Relaxed structures from a DFT study of P on Si's site next to a vacancy of N in Si3N4 (P63/m)

They can include metastable forms and reference structures, such as a clean host or a free molecule. Learned potentials proposed many of the starting structures, and made any amorphous part.

A periodic cell (N95PSi71, charge +2), relaxed in HSE06:
167
Lattice="0 -13.1593 0 11.3963 -6.5797 0 -3.7988 6.5797 11.6104" pbc="T T T"
N 8.623 -15.335 0.712
Si 5.394 -14.681 0.718
Si 10.023 -14.328 0.678
N 5.201 -12.959 0.726
N 1.373 -11.186 0.732
N 8.97 -11.236 0.675
Si -0.211 -10.493 0.729
Si 7.389 -10.506 0.717
N 0.001 -8.777 0.695
N 7.6 -8.789 0.729
N 4.815 -8.743 0.728
Si 1.589 -8.097 0.725
Si 9.185 -8.108 0.741
Si 6.224 -7.737 0.74
N 1.387 -6.374 0.713
N 9.004 -6.385 0.727
N 5.178 -4.611 0.731
Si 3.59 -3.91 0.725
N 1.021 -2.167 0.726
N 3.803 -2.195 0.715
Si 2.429 -1.146 0.728
N 9.998 -13.368 2.125
Si 9.809 -11.645 2.144
N 10.377 -17.568 2.178
Si 7.813 -15.83 2.17
N 6.23 -15.131 2.167
N 2.399 -13.362 2.18
Si 5.178 -12.008 2.177
Si 2.212 -11.639 2.182
N 3.803 -10.962 2.187
N 6.583 -10.99 2.172
Si 4.013 -9.248 2.179
N 10.021 -8.553 2.187
N 2.428 -8.545 2.172
N 6.201 -6.786 2.198
Si 1.375 -5.427 2.169
Si 8.976 -5.427 2.178
Si 6.01 -5.061 2.187
N -0.001 -4.383 2.158
N 2.783 -4.415 2.172
N 7.6 -4.383 2.175
Si 0.214 -2.67 2.181
N 8.621 -15.318 3.615
Si 5.387 -14.684 3.61
Si 10.031 -14.305 3.595
N 5.212 -12.96 3.63
N 1.378 -11.187 3.635
N 8.971 -11.192 3.6
Si -0.209 -10.49 3.628
Si 7.388 -10.489 3.621
N 0.002 -8.777 3.616
N 4.819 -8.745 3.64
Si 1.59 -8.1 3.622
Si 9.186 -8.094 3.634
N 1.396 -6.379 3.618
N 8.993 -6.371 3.634
N 5.175 -4.627 3.647
Si 3.589 -3.918 3.623
N 1.019 -2.168 3.631
N 3.8 -2.202 3.629
Si 2.423 -1.153 3.628
N 7.595 -8.77 3.659
Si 6.221 -7.728 3.652
N -1.381 -6.768 5.046
Si 5.19 -12.019 5.08
Si 2.212 -11.639 5.083
N 3.813 -10.972 5.107
N 6.582 -10.985 5.082
Si 4.002 -9.255 5.072
N 2.429 -8.548 5.078
Si 1.358 -5.435 5.068
Si 8.971 -5.418 5.079
Si -1.588 -5.05 5.054
Si 6.01 -5.046 5.108
N -0.004 -4.376 5.074
N 2.765 -4.422 5.066
N 7.598 -4.368 5.103
Si 0.21 -2.666 5.079
Si 7.819 -2.653 5.062
N -1.376 -1.959 5.088
N 6.221 -1.981 5.069
N 2.399 -0.202 5.082
N -1.022 2.175 5.085
N 6.185 -6.778 5.152
N 8.627 -15.255 6.507
N 5.249 -12.988 6.547
N 1.375 -11.187 6.535
N 8.971 -11.195 6.518
Si -0.206 -10.482 6.528
Si 7.392 -10.516 6.534
N 0.008 -8.769 6.528
Si 1.597 -8.098 6.528
Si 9.201 -8.088 6.536
Si 6.222 -7.809 6.537
Si -1.334 -7.69 6.506
N 1.393 -6.378 6.526
N 8.958 -6.37 6.54
N 5.153 -4.546 6.54
Si 3.519 -3.904 6.514
N 1.006 -2.164 6.536
N 3.769 -2.195 6.533
Si 5.351 -1.547 6.485
Si 2.396 -1.139 6.534
N 7.607 -8.782 6.574
N 4.805 -8.743 6.552
Si 5.18 -12.024 7.983
N 3.805 -10.981 7.993
N 6.571 -10.989 7.983
Si 3.997 -9.276 7.98
N 2.437 -8.548 7.984
N -1.386 -6.765 7.976
Si 1.349 -5.433 7.979
Si -1.593 -5.046 7.977
N -0.011 -4.375 7.983
N 2.743 -4.401 7.976
N 7.649 -4.316 7.975
Si 5.979 -4.159 7.973
Si 0.206 -2.667 7.988
Si 7.96 -2.618 7.977
N 6.157 -2.244 7.978
N -1.384 -1.962 7.991
N 2.39 -0.199 7.987
Si -2.414 1.158 7.98
Si 2.2 1.519 7.987
N -1.025 2.188 7.982
P 6.21 -7.764 9.316
Si 7.373 -10.51 9.438
N 0.008 -8.771 9.431
N 4.861 -8.752 9.419
N 7.553 -8.76 9.444
Si 1.596 -8.098 9.432
Si -1.337 -7.694 9.441
N 1.391 -6.378 9.431
N -2.433 -4.59 9.431
N 5.149 -4.545 9.404
Si 3.516 -3.903 9.439
N 1.009 -2.164 9.437
N 3.769 -2.196 9.431
Si -2.213 -1.507 9.436
Si 2.398 -1.139 9.441
N -2.436 0.209 9.42
N 5.249 0.166 9.418
N 1.373 1.969 9.439
Si -0.207 2.676 9.437
N -2.771 4.476 9.449
Si 5.352 -1.551 9.475
N 6.167 -6.829 10.747
Si 6.005 -5.067 10.818
N 7.591 -4.385 10.845
Si 5.186 -12.029 10.885
N 3.812 -10.976 10.86
N 6.575 -10.995 10.885
Si 4.017 -9.265 10.893
N 2.447 -8.546 10.873
N -1.389 -6.764 10.892
Si 1.355 -5.434 10.888
Si -1.593 -5.044 10.891
N -0.006 -4.374 10.885
N 2.762 -4.421 10.886
Si 0.207 -2.663 10.89
Si 7.815 -2.665 10.894
N -1.384 -1.961 10.877
N 6.219 -1.987 10.893
N 2.403 -0.204 10.896
Si -2.422 1.157 10.88
Si 2.21 1.518 10.891
N -1.023 2.173 10.879

A periodic cell (N95PSi71), relaxed in HSE06:
167
Lattice="0 -13.1593 0 11.3963 -6.5797 0 -3.7988 6.5797 11.6104" pbc="T T T"
N 8.606 -15.361 0.747
Si 5.386 -14.691 0.726
Si 9.997 -14.322 0.739
N 5.204 -12.967 0.715
N 1.342 -11.205 0.701
N 8.956 -11.19 0.737
Si -0.235 -10.495 0.717
Si 7.368 -10.494 0.733
N -0.018 -8.781 0.72
N 4.743 -8.809 0.676
N 7.557 -8.778 0.749
Si 1.571 -8.114 0.684
Si 9.156 -8.112 0.73
N 1.414 -6.386 0.718
N 8.985 -6.387 0.731
Si 3.587 -3.92 0.734
N 1.001 -2.166 0.73
N 3.795 -2.204 0.728
Si 2.416 -1.164 0.725
Si 6.148 -7.772 0.79
N 5.16 -4.647 0.759
N 3.77 -10.971 2.049
Si 2.182 -11.647 2.142
P 4.01 -9.285 2.138
N 2.439 -8.603 2.114
N 10.371 -17.575 2.18
Si 7.795 -15.87 2.193
N 6.223 -15.136 2.182
N 2.393 -13.361 2.17
N 9.993 -13.367 2.181
Si 5.164 -12.015 2.159
Si 9.807 -11.642 2.178
N 6.554 -10.987 2.186
N 9.986 -8.566 2.185
Si 1.379 -5.428 2.169
Si 8.968 -5.442 2.186
Si 5.965 -5.134 2.229
N 0 -4.384 2.175
N 2.777 -4.404 2.186
N 7.564 -4.436 2.195
Si 0.194 -2.663 2.182
N 6.005 -6.891 2.297
N 8.635 -15.345 3.625
Si 5.389 -14.675 3.629
Si 10.042 -14.32 3.626
N 5.194 -12.948 3.617
N 1.402 -11.165 3.61
N 8.971 -11.198 3.625
Si -0.196 -10.488 3.622
Si 7.389 -10.505 3.632
N 0.04 -8.773 3.617
Si 1.645 -8.111 3.608
Si 9.131 -8.11 3.631
N 1.429 -6.384 3.61
N 8.996 -6.384 3.635
Si 3.585 -3.898 3.64
N 3.795 -2.183 3.634
N 1.012 -2.146 3.625
Si 2.423 -1.13 3.635
N 7.53 -8.791 3.654
N 5.166 -4.605 3.668
Si 6.058 -7.842 3.831
N 3.885 -10.864 4.997
Si 4.246 -9.118 5.041
N 2.562 -8.495 5.028
Si 5.192 -11.991 5.068
Si 2.282 -11.564 5.058
N 6.603 -10.998 5.086
N -1.385 -6.786 5.073
Si 1.39 -5.429 5.068
Si 8.981 -5.421 5.079
Si -1.582 -5.063 5.076
Si 6.025 -5.029 5.118
N 0.008 -4.385 5.064
N 2.778 -4.394 5.088
N 7.616 -4.36 5.092
Si 0.204 -2.664 5.066
Si 7.828 -2.652 5.086
N -1.393 -1.983 5.067
N 6.238 -1.949 5.08
N 2.429 -0.151 5.077
N -0.996 2.167 5.073
N 6.235 -6.733 5.169
N 8.643 -15.318 6.536
N 5.193 -12.942 6.521
N 1.423 -11.159 6.518
N 8.976 -11.196 6.526
Si -0.177 -10.484 6.518
Si 7.396 -10.48 6.537
N 0.054 -8.769 6.494
Si 1.663 -8.1 6.493
Si 9.193 -8.094 6.522
Si -1.336 -7.733 6.526
N 1.43 -6.378 6.517
N 9.018 -6.369 6.529
Si 3.587 -3.891 6.54
N 3.795 -2.175 6.531
N 1.016 -2.146 6.509
Si 5.388 -1.507 6.528
Si 2.423 -1.121 6.527
N 7.608 -8.766 6.552
N 4.856 -8.723 6.628
Si 6.244 -7.703 6.602
N 5.179 -4.574 6.561
Si 5.179 -12.006 7.98
N 3.807 -10.965 7.987
N 6.583 -10.993 7.979
Si 4.02 -9.252 8.013
N 2.438 -8.551 7.978
N -1.382 -6.788 7.98
N 6.211 -6.755 8.041
Si 1.384 -5.431 7.97
Si -1.584 -5.065 7.974
Si 6.016 -5.037 8.008
N 0.006 -4.386 7.958
N 2.778 -4.4 7.986
N 7.61 -4.37 7.986
Si 0.215 -2.669 7.954
Si 7.817 -2.656 7.98
N -1.371 -1.97 7.969
N 6.228 -1.955 7.98
N 2.384 -0.198 7.998
Si -2.408 1.164 7.975
Si 2.219 1.527 7.99
N -0.994 2.174 7.969
Si 7.377 -10.492 9.431
N 0.002 -8.78 9.426
N 7.586 -8.775 9.435
Si 1.593 -8.106 9.423
Si -1.374 -7.739 9.431
N 1.414 -6.383 9.421
N -2.437 -4.625 9.42
Si 3.579 -3.904 9.442
N 1.011 -2.18 9.411
N 3.79 -2.191 9.442
Si -2.223 -1.517 9.406
Si 5.382 -1.522 9.433
N -2.386 0.209 9.424
N 5.196 0.2 9.432
N 1.377 1.959 9.448
Si -0.204 2.666 9.434
N -2.785 4.414 9.439
N 4.814 -8.76 9.472
Si 6.208 -7.732 9.465
N 5.169 -4.595 9.453
Si 2.407 -1.154 9.453
N -0.02 -4.414 10.84
Si 0.17 -2.706 10.824
N -1.399 -1.987 10.849
Si 5.162 -12.018 10.887
N 3.782 -10.984 10.898
N 6.561 -10.995 10.878
Si 3.999 -9.27 10.904
N 2.417 -8.562 10.885
N -1.409 -6.798 10.884
N 6.175 -6.784 10.912
Si 1.37 -5.44 10.871
Si -1.609 -5.081 10.868
Si 6 -5.059 10.899
N 2.766 -4.411 10.889
N 7.594 -4.389 10.89
Si 7.798 -2.671 10.888
N 6.206 -1.977 10.891
N 2.351 -0.233 10.935
Si -2.42 1.151 10.879
Si 2.194 1.495 10.913
N -1.019 2.171 10.886

A periodic cell (N95PSi71, charge -3, net moment 1 μB), relaxed in HSE06:
167
Lattice="0 -13.1593 0 11.3963 -6.5797 0 -3.7988 6.5797 11.6104" pbc="T T T"
N 4.832 -8.758 0.636
N 8.611 -15.309 0.743
Si 5.38 -14.677 0.736
Si 10.026 -14.316 0.737
N 5.189 -12.957 0.72
N 1.368 -11.195 0.719
N 8.974 -11.203 0.736
Si -0.222 -10.498 0.73
Si 7.387 -10.479 0.737
N -0.006 -8.784 0.711
N 7.61 -8.784 0.66
Si 1.587 -8.116 0.713
Si 9.184 -8.101 0.734
Si 6.241 -7.702 0.717
N 1.418 -6.384 0.721
N 9.055 -6.373 0.716
N 5.178 -4.531 0.705
Si 3.593 -3.895 0.727
N 1.018 -2.177 0.72
N 3.783 -2.176 0.733
Si 2.407 -1.144 0.729
N 6.348 -6.672 1.968
N 3.807 -10.962 2.149
Si 4.055 -9.22 2.128
N 2.396 -8.6 2.148
N 10.368 -17.566 2.176
Si 7.813 -15.806 2.199
N 6.227 -15.096 2.185
N 2.379 -13.355 2.175
N 10.036 -13.374 2.179
Si 5.179 -12.002 2.175
Si 9.813 -11.654 2.187
Si 2.219 -11.621 2.174
N 6.589 -11.023 2.172
N 10.033 -8.536 2.171
Si 1.392 -5.435 2.179
Si 8.935 -5.441 2.186
Si 6.038 -5.087 2.157
N 0.01 -4.392 2.174
N 2.789 -4.41 2.177
N 7.615 -4.333 2.191
Si 0.195 -2.668 2.174
N 8.619 -15.276 3.64
Si 5.381 -14.672 3.634
Si 10.048 -14.307 3.639
N 5.178 -12.953 3.63
N 8.967 -11.294 3.631
N 1.375 -11.188 3.625
Si -0.221 -10.498 3.628
Si 7.405 -10.463 3.628
N 7.64 -8.859 3.622
N 0.013 -8.783 3.634
Si 1.623 -8.128 3.629
Si 9.095 -8.117 3.623
P 5.036 -8.024 3.63
N 1.423 -6.392 3.628
N 9.044 -6.37 3.629
N 5.202 -4.601 3.631
Si 3.625 -3.931 3.63
N 1.022 -2.179 3.618
N 3.795 -2.198 3.627
Si 2.417 -1.156 3.62
Si 5.179 -12.003 5.084
Si 2.219 -11.622 5.077
N 3.807 -10.963 5.107
N 6.587 -11.022 5.084
Si 4.055 -9.221 5.131
N 2.396 -8.6 5.111
N -1.361 -6.795 5.101
Si 1.392 -5.434 5.076
Si 8.937 -5.439 5.072
Si -1.585 -5.075 5.075
Si 6.038 -5.084 5.105
N 0.009 -4.393 5.073
N 2.791 -4.412 5.082
N 7.616 -4.332 5.08
Si 0.194 -2.668 5.061
Si 7.815 -2.645 5.081
N -1.366 -1.957 5.074
N 6.229 -1.936 5.083
N 2.38 -0.196 5.063
N -1.028 2.176 5.082
N 6.346 -6.672 5.285
N 8.612 -15.306 6.542
N 5.191 -12.958 6.54
N 1.369 -11.193 6.531
N 8.969 -11.207 6.526
Si -0.219 -10.497 6.527
Si 7.382 -10.478 6.519
Si 1.588 -8.115 6.544
Si 9.18 -8.1 6.512
Si -1.37 -7.735 6.545
Si 6.239 -7.7 6.537
N 1.414 -6.384 6.534
N 9.056 -6.371 6.542
Si 3.595 -3.897 6.534
N 1.018 -2.181 6.509
N 3.784 -2.179 6.519
Si 5.381 -1.52 6.533
Si 2.407 -1.146 6.507
N -0.005 -8.782 6.562
N 4.831 -8.756 6.624
N 7.607 -8.783 6.586
N 5.183 -4.528 6.558
Si 5.174 -12.008 7.986
N 3.793 -10.971 8.009
N 6.582 -11.001 7.982
Si 4.015 -9.253 8.025
N 2.419 -8.556 8.006
N -1.402 -6.783 7.994
Si 1.381 -5.43 7.979
Si -1.595 -5.06 7.975
Si 6.005 -5.076 7.975
N -0.002 -4.394 7.966
N 2.779 -4.411 7.984
N 7.602 -4.389 7.987
Si 0.204 -2.677 7.952
Si 7.804 -2.677 7.98
N -1.375 -1.976 7.973
N 6.227 -1.959 7.984
N 2.377 -0.203 7.953
Si -2.416 1.149 7.978
Si 2.204 1.52 7.984
N -1.02 2.181 7.99
N 6.181 -6.788 8.052
Si 7.379 -10.486 9.429
N 7.592 -8.775 9.45
Si 1.588 -8.1 9.448
Si -1.383 -7.734 9.44
N 1.403 -6.377 9.433
N -2.431 -4.612 9.427
N 5.177 -4.606 9.444
Si 3.592 -3.912 9.436
N 1.018 -2.189 9.387
N 3.796 -2.198 9.4
Si -2.214 -1.525 9.419
Si 5.385 -1.523 9.436
Si 2.412 -1.158 9.399
N -2.38 0.202 9.434
N 5.208 0.201 9.435
N 1.372 1.974 9.433
Si -0.208 2.672 9.438
N -2.781 4.405 9.432
N -0.004 -8.77 9.452
N 4.813 -8.763 9.484
Si 6.21 -7.735 9.463
Si 0.216 -2.67 10.844
N 2.381 -0.212 10.812
Si 5.177 -12.013 10.892
N 3.797 -10.974 10.901
N 6.577 -10.986 10.879
Si 4.003 -9.262 10.919
N 2.424 -8.54 10.899
N -1.422 -6.78 10.884
N 6.199 -6.782 10.909
Si 1.379 -5.424 10.885
Si -1.594 -5.055 10.879
Si 6.005 -5.061 10.894
N -0.004 -4.39 10.856
N 2.788 -4.423 10.884
N 7.6 -4.39 10.886
Si 7.805 -2.675 10.884
N -1.38 -1.98 10.863
N 6.229 -1.971 10.879
Si -2.417 1.149 10.885
Si 2.203 1.499 10.9
N -1.024 2.179 10.886

A periodic cell (N95PSi71, charge +2), relaxed in DD-r2SCAN (24.8% exact exchange):
167
Lattice="0 -13.1054 0 11.3496 -6.5527 0 -3.7832 6.5527 11.5686" pbc="T T T"
N 8.583 -15.276 0.71
Si 5.367 -14.621 0.717
Si 9.977 -14.274 0.678
N 5.176 -12.906 0.725
N 8.932 -11.193 0.674
N 1.366 -11.144 0.73
Si -0.21 -10.453 0.728
Si 7.358 -10.466 0.717
N 7.566 -8.755 0.728
N -0.002 -8.744 0.694
N 4.79 -8.712 0.727
Si 1.579 -8.063 0.724
Si 9.143 -8.075 0.74
Si 6.194 -7.71 0.739
N 8.964 -6.359 0.726
N 1.379 -6.348 0.712
N 5.155 -4.595 0.73
Si 3.575 -3.897 0.723
N 1.011 -2.162 0.725
N 3.784 -2.189 0.714
Si 2.414 -1.146 0.727
N 9.954 -13.318 2.119
Si 9.766 -11.602 2.138
N 10.334 -17.498 2.171
Si 7.775 -15.767 2.164
N 6.199 -15.07 2.16
N 2.386 -13.312 2.174
Si 5.155 -11.959 2.171
Si 2.201 -11.596 2.176
N 3.784 -10.92 2.181
N 6.555 -10.946 2.167
Si 3.99 -9.212 2.173
N 2.413 -8.511 2.166
N 9.975 -8.519 2.18
N 6.172 -6.763 2.191
Si 1.368 -5.405 2.163
Si 8.938 -5.406 2.171
Si 5.983 -5.046 2.181
N -0.004 -4.368 2.152
N 2.771 -4.398 2.166
N 7.566 -4.368 2.169
Si 0.207 -2.661 2.174
N 8.58 -15.259 3.604
Si 5.36 -14.624 3.599
Si 9.985 -14.251 3.584
N 5.187 -12.907 3.619
N 1.371 -11.145 3.623
N 8.933 -11.15 3.589
Si -0.209 -10.45 3.616
Si 7.357 -10.449 3.61
N -0.001 -8.743 3.605
N 4.794 -8.713 3.628
N 7.56 -8.737 3.647
Si 1.579 -8.067 3.61
Si 9.144 -8.061 3.623
Si 6.19 -7.701 3.64
N 1.387 -6.353 3.607
N 8.953 -6.345 3.623
N 5.153 -4.611 3.636
Si 3.573 -3.905 3.611
N 1.009 -2.164 3.62
N 3.781 -2.195 3.617
Si 2.408 -1.153 3.617
N -1.38 -6.746 5.03
Si -1.584 -5.035 5.038
N 2.753 -4.405 5.049
Si 7.781 -2.644 5.045
Si 5.168 -11.97 5.064
Si 2.2 -11.597 5.066
N 3.794 -10.93 5.089
N 6.554 -10.941 5.066
Si 3.979 -9.22 5.055
N 2.414 -8.514 5.061
N 6.157 -6.756 5.135
Si 1.351 -5.413 5.051
Si 8.934 -5.397 5.062
Si 5.983 -5.031 5.091
N -0.007 -4.361 5.058
N 7.564 -4.353 5.086
Si 0.203 -2.657 5.062
N -1.376 -1.953 5.071
N 6.189 -1.975 5.052
N 2.386 -0.206 5.066
N -1.019 2.165 5.068
N 8.585 -15.198 6.486
N 5.224 -12.936 6.525
N 8.933 -11.153 6.496
N 1.369 -11.144 6.513
Si 7.361 -10.475 6.512
Si -0.206 -10.442 6.506
N 0.005 -8.736 6.506
N 4.78 -8.711 6.53
Si 1.586 -8.065 6.506
Si 9.159 -8.056 6.514
Si 6.192 -7.782 6.515
Si -1.335 -7.664 6.485
N 1.385 -6.352 6.505
N 8.92 -6.344 6.518
N 5.131 -4.531 6.518
Si 3.504 -3.892 6.492
N 0.997 -2.16 6.514
N 3.751 -2.189 6.51
Si 5.325 -1.541 6.463
Si 2.382 -1.139 6.512
N 7.572 -8.747 6.552
N -1.384 -6.743 7.949
N 2.731 -4.384 7.949
N 7.616 -4.302 7.948
Si 5.953 -4.151 7.946
Si 7.919 -2.609 7.95
Si 5.158 -11.975 7.956
N 3.786 -10.939 7.966
N 6.543 -10.945 7.956
Si 3.974 -9.24 7.953
N 2.421 -8.515 7.957
Si 1.343 -5.411 7.951
Si -1.589 -5.03 7.95
N -0.014 -4.36 7.955
Si 0.199 -2.658 7.96
N 6.125 -2.238 7.951
N -1.384 -1.956 7.964
N 2.377 -0.204 7.96
Si -2.405 1.152 7.953
Si 2.189 1.507 7.96
N -1.021 2.176 7.955
P 6.18 -7.736 9.285
Si 7.342 -10.47 9.405
N 0.004 -8.737 9.399
N 4.836 -8.719 9.386
N 7.519 -8.726 9.411
Si 1.585 -8.065 9.4
Si -1.338 -7.668 9.408
N 1.383 -6.352 9.399
N -2.424 -4.575 9.399
N 5.127 -4.53 9.372
Si 3.501 -3.89 9.407
N 0.999 -2.159 9.405
N 3.75 -2.189 9.399
Si -2.208 -1.501 9.404
Si 5.326 -1.545 9.442
Si 2.383 -1.139 9.408
N -2.427 0.208 9.388
N 5.224 0.165 9.385
N 1.367 1.958 9.407
Si -0.207 2.662 9.404
N -2.766 4.452 9.416
N 6.139 -6.806 10.71
Si 5.164 -11.98 10.847
N 6.547 -10.951 10.847
N 3.794 -10.933 10.823
N 2.431 -8.513 10.836
Si 5.978 -5.051 10.781
N -0.009 -4.36 10.848
N 2.75 -4.404 10.849
N 7.557 -4.369 10.808
N -1.383 -1.956 10.84
Si -2.414 1.152 10.843
N -1.02 2.163 10.842
Si 3.995 -9.229 10.856
N -1.387 -6.741 10.854
Si 1.348 -5.412 10.85
Si -1.589 -5.029 10.853
Si 0.2 -2.655 10.852
Si 7.777 -2.656 10.857
N 6.187 -1.981 10.855
N 2.39 -0.208 10.858
Si 2.199 1.507 10.853

A periodic cell (N95PSi71), relaxed in DD-r2SCAN (24.8% exact exchange):
167
Lattice="0 -13.1054 0 11.3496 -6.5527 0 -3.7832 6.5527 11.5686" pbc="T T T"
N 8.567 -15.299 0.743
Si 5.361 -14.63 0.723
Si 9.952 -14.266 0.736
N 5.18 -12.912 0.712
N 1.337 -11.161 0.698
N 8.92 -11.146 0.733
Si -0.233 -10.453 0.714
Si 7.339 -10.452 0.729
N 4.72 -8.775 0.671
N -0.02 -8.746 0.717
N 7.524 -8.743 0.746
Si 1.562 -8.078 0.681
Si 9.115 -8.077 0.727
N 1.406 -6.358 0.715
N 8.946 -6.36 0.728
Si 3.573 -3.905 0.731
N 0.993 -2.159 0.727
N 3.777 -2.196 0.725
Si 2.402 -1.162 0.722
Si 6.119 -7.742 0.786
N 5.139 -4.629 0.756
N 3.753 -10.929 2.042
Si 2.171 -11.603 2.134
P 3.989 -9.25 2.125
N 2.425 -8.567 2.106
N 10.328 -17.502 2.171
Si 7.758 -15.805 2.184
N 6.193 -15.074 2.173
N 2.381 -13.309 2.161
N 9.951 -13.315 2.172
Si 5.143 -11.965 2.15
Si 9.766 -11.598 2.169
N 6.529 -10.943 2.177
N 9.941 -8.531 2.176
Si 1.373 -5.404 2.161
Si 8.931 -5.419 2.178
Si 5.939 -5.115 2.22
N -0.002 -4.367 2.166
N 2.766 -4.385 2.178
N 7.532 -4.418 2.187
Si 0.188 -2.652 2.173
N 5.979 -6.865 2.287
N 8.596 -15.283 3.611
Si 5.363 -14.613 3.615
Si 9.997 -14.264 3.612
N 5.17 -12.893 3.604
N 8.935 -11.153 3.611
N 1.397 -11.121 3.596
Si 7.359 -10.463 3.618
Si -0.195 -10.446 3.608
N 7.496 -8.757 3.64
N 0.038 -8.738 3.604
Si 1.635 -8.075 3.595
Si 9.089 -8.075 3.617
N 1.421 -6.356 3.596
N 8.956 -6.356 3.622
Si 3.571 -3.883 3.626
N 3.777 -2.174 3.62
N 1.003 -2.139 3.611
Si 2.409 -1.128 3.621
N 5.145 -4.588 3.655
Si 6.029 -7.812 3.817
Si 5.171 -11.94 5.049
Si 2.272 -11.52 5.039
N 3.868 -10.82 4.979
Si 4.222 -9.079 5.024
N 2.546 -8.458 5.009
Si 1.384 -5.405 5.049
N 0.006 -4.368 5.045
Si 0.198 -2.653 5.047
N -1.393 -1.974 5.048
N 6.579 -10.956 5.067
N -1.381 -6.761 5.054
Si 8.944 -5.397 5.06
Si -1.577 -5.045 5.057
Si 6 -5.012 5.099
N 2.767 -4.375 5.069
N 7.583 -4.343 5.073
Si 7.791 -2.641 5.067
N 6.208 -1.94 5.061
N 2.417 -0.154 5.058
N -0.992 2.159 5.054
N 6.208 -6.708 5.15
N 8.603 -15.257 6.512
N 5.169 -12.887 6.497
N 8.941 -11.151 6.502
N 1.418 -11.115 6.494
Si -0.175 -10.442 6.494
Si 7.367 -10.439 6.512
N 0.052 -8.734 6.47
N 7.575 -8.731 6.528
Si 1.652 -8.064 6.47
Si 9.152 -8.059 6.498
Si -1.334 -7.704 6.502
N 1.422 -6.35 6.493
N 8.979 -6.341 6.505
N 5.158 -4.557 6.537
Si 3.573 -3.876 6.516
N 3.777 -2.167 6.507
N 1.008 -2.139 6.484
Si 5.363 -1.499 6.504
Si 2.409 -1.119 6.503
N 4.832 -8.688 6.605
Si 6.215 -7.674 6.578
N 6.556 -10.948 7.949
N 2.424 -8.516 7.949
Si 1.378 -5.407 7.941
Si -1.579 -5.047 7.945
N 0.004 -4.368 7.929
Si 0.209 -2.658 7.925
N -1.37 -1.962 7.939
Si -2.399 1.161 7.946
N -0.991 2.166 7.94
Si 5.158 -11.955 7.95
N 3.789 -10.921 7.958
Si 3.999 -9.214 7.984
N -1.378 -6.763 7.951
N 6.184 -6.73 8.012
Si 5.99 -5.019 7.979
N 2.767 -4.381 7.957
N 7.577 -4.353 7.957
Si 7.78 -2.645 7.951
N 6.198 -1.947 7.95
N 2.372 -0.2 7.968
Si 2.208 1.518 7.96
Si 7.347 -10.45 9.396
N 0 -8.744 9.392
N 4.791 -8.726 9.437
N 7.553 -8.74 9.4
Si 1.583 -8.071 9.388
Si -1.372 -7.71 9.396
Si 6.179 -7.703 9.431
N 1.406 -6.355 9.386
N -2.427 -4.607 9.385
N 5.148 -4.578 9.418
Si 3.565 -3.889 9.407
N 1.003 -2.173 9.376
N 3.772 -2.182 9.407
Si -2.217 -1.509 9.371
Si 5.357 -1.513 9.399
Si 2.394 -1.152 9.418
N -2.379 0.21 9.39
N 5.172 0.201 9.398
N 1.371 1.95 9.413
Si -0.203 2.654 9.399
N -2.778 4.394 9.405
Si 5.141 -11.967 10.847
N 6.534 -10.949 10.839
N 2.403 -8.526 10.845
N -1.405 -6.773 10.844
Si 1.364 -5.416 10.831
Si -1.603 -5.063 10.828
N -0.022 -4.396 10.801
N 2.755 -4.392 10.849
Si 0.165 -2.695 10.784
Si 7.761 -2.66 10.848
N -1.397 -1.979 10.809
Si -2.411 1.148 10.839
N -1.015 2.163 10.846
N 3.765 -10.94 10.859
Si 3.977 -9.232 10.864
N 6.149 -6.759 10.872
Si 5.974 -5.041 10.859
N 7.561 -4.372 10.85
N 6.176 -1.969 10.851
N 2.339 -0.235 10.894
Si 2.184 1.487 10.873
